Relaxed structures from a DFT study of gaseous Rh(NMe2); name: (dimethylamido)rhodium

They can include metastable forms and fragments. An ion may have rearranged or come apart. Learned potentials proposed many of the starting structures.

The neutral form of Rh(NMe2) (2 C, 6 H, 1 N and 1 Rh atoms, triplet), relaxed in ωB97X-D3(BJ):
10
pbc="F F F"
Rh -0.446 -0.875 2.253
C 0.482 -0.995 -0.528
N -0.106 -0.206 0.527
C -0.403 1.149 0.13
H 1.431 -0.558 -0.876
H -0.189 -1.066 -1.398
H 0.686 -2.008 -0.175
H 0.505 1.684 -0.188
H -0.845 1.7 0.963
H -1.114 1.175 -0.71

The cation of Rh(NMe2) (2 C, 6 H, 1 N and 1 Rh atoms, charge +1, quartet), relaxed in ωB97X-D3(BJ):
10
pbc="F F F"
Rh -0.463 -0.928 2.303
C 0.483 -1 -0.551
N -0.103 -0.204 0.504
C -0.402 1.164 0.143
H 1.422 -0.539 -0.881
H -0.195 -1.028 -1.411
H 0.68 -2.016 -0.212
H 0.517 1.67 -0.174
H -0.84 1.704 0.982
H -1.099 1.177 -0.703

The anion of Rh(NMe2) (2 C, 6 H, 1 N and 1 Rh atoms, charge -1, doublet), relaxed in ωB97X-D3(BJ):
10
pbc="F F F"
Rh 0.042 -0.754 2.362
C 0.408 -0.985 -0.547
N -0.335 -0.293 0.47
C -0.457 1.1 0.134
H 1.436 -0.591 -0.696
H -0.098 -0.915 -1.533
H 0.5 -2.046 -0.293
H 0.519 1.62 0.027
H -1.023 1.628 0.907
H -0.99 1.236 -0.83
